BaMgAsBr (P4/nmm)

BaMgAsBr was modelled from BaMgAsF (P4/nmm; itself a constructed crystal) by replacing F by Br.

We optimised the atoms and lattice with plane-wave r2SCAN in our DFT code, keeping the symmetry. For comparison we relaxed it with the hybrid HSE06 (our DFT code), PBEsol (our DFT code) and the machine-learned potential PET-MAD-S 1.6.

Computing times, on virtual CPUs of a shared AMD EPYC server
Method | k-points | One run
r2SCAN (our DFT code) | 6×6×3 | 43 s on 1 CPU
PBEsol (our DFT code) | 6×6×3 | 19 s on 1 CPU
TM (VASP) | 6×6×3 | not given
r2SCAN+SOC (our DFT code) | 6×6×3 | 60 s on 1 CPU
DD-RSH-CAM (our DFT code) | 3×3×2 | 61 s on 1 CPU
HSE06 (our DFT code) | 4×4×2 | 64 s on 1 CPU
PET-MAD-S 1.6 | n/a | under 1 s on 1 CPU
One run is the wall time to compute the 8-atom cell from scratch, at fixed geometry with those k-points, plus any analysis of its bands, orbitals and charges, which differs between methods. One run of DD-RSH-CAM (our DFT code) leaves out the run for its permittivity. Semilocal runs correct the energies, forces and stresses of HSE06 (our DFT code) for a coarse k-mesh, and a single run's time leaves them out.

The formation energy's elemental references include the Br2 molecule. The HSE06 k-mesh is coarse, which can put its gap about 0.05 eV off.

The crystal is tetragonal (P4/nmm). Its primitive cell in extended XYZ format, in Å:
8
Lattice="4.769 0 0 0 4.769 0 0 0 10.3795" pbc="T T T"
Br 0 0 5.19
Br 2.384 2.384 5.19
Mg 0 0 0
Mg 2.384 2.384 0
As 2.384 0 9.029
As 0 2.384 1.35
Ba 2.384 0 3.071
Ba 0 2.384 7.309

Ba has 4 Br at 3.19 Å; Mg has 4 As at 2.74 Å.

At 0 K, r2SCAN finds no imaginary vibration at the zone centre.

Property | r2SCAN | HSE06 | PBEsol | PET-MAD-S 1.6
Band gap (eV) | 1.64 | 1.84 | 1.20 | n/a
Formation energy (eV/atom) | −1.582 | −1.487 | −1.377 | −1.606
Volume per atom (Å³) | 29.51 | 29.45 | 28.30 | 29.68
Mean static permittivity | 16.6 | n/a | 17.3 | n/a
Bulk modulus (GPa) | n/a | 33 | 34 | 32
Harmonic-mean electron mass (m_e) | 0.338 | 0.313 | 0.317 | n/a
Harmonic-mean hole mass (m_e) | 0.99 | 0.91 | 0.99 | n/a
Long-wavelength refractive index | 2.49 | n/a | 2.71 | n/a
Shear modulus (GPa) | n/a | 17 | 18 | 17

In r2SCAN the gap is indirect; the valence edge is mainly As p; the conduction edge is mainly Mg s and Ba d. Local-orbital vdW-DF2 in the program SIESTA disagrees on the volume per atom, giving 32.16 Å³.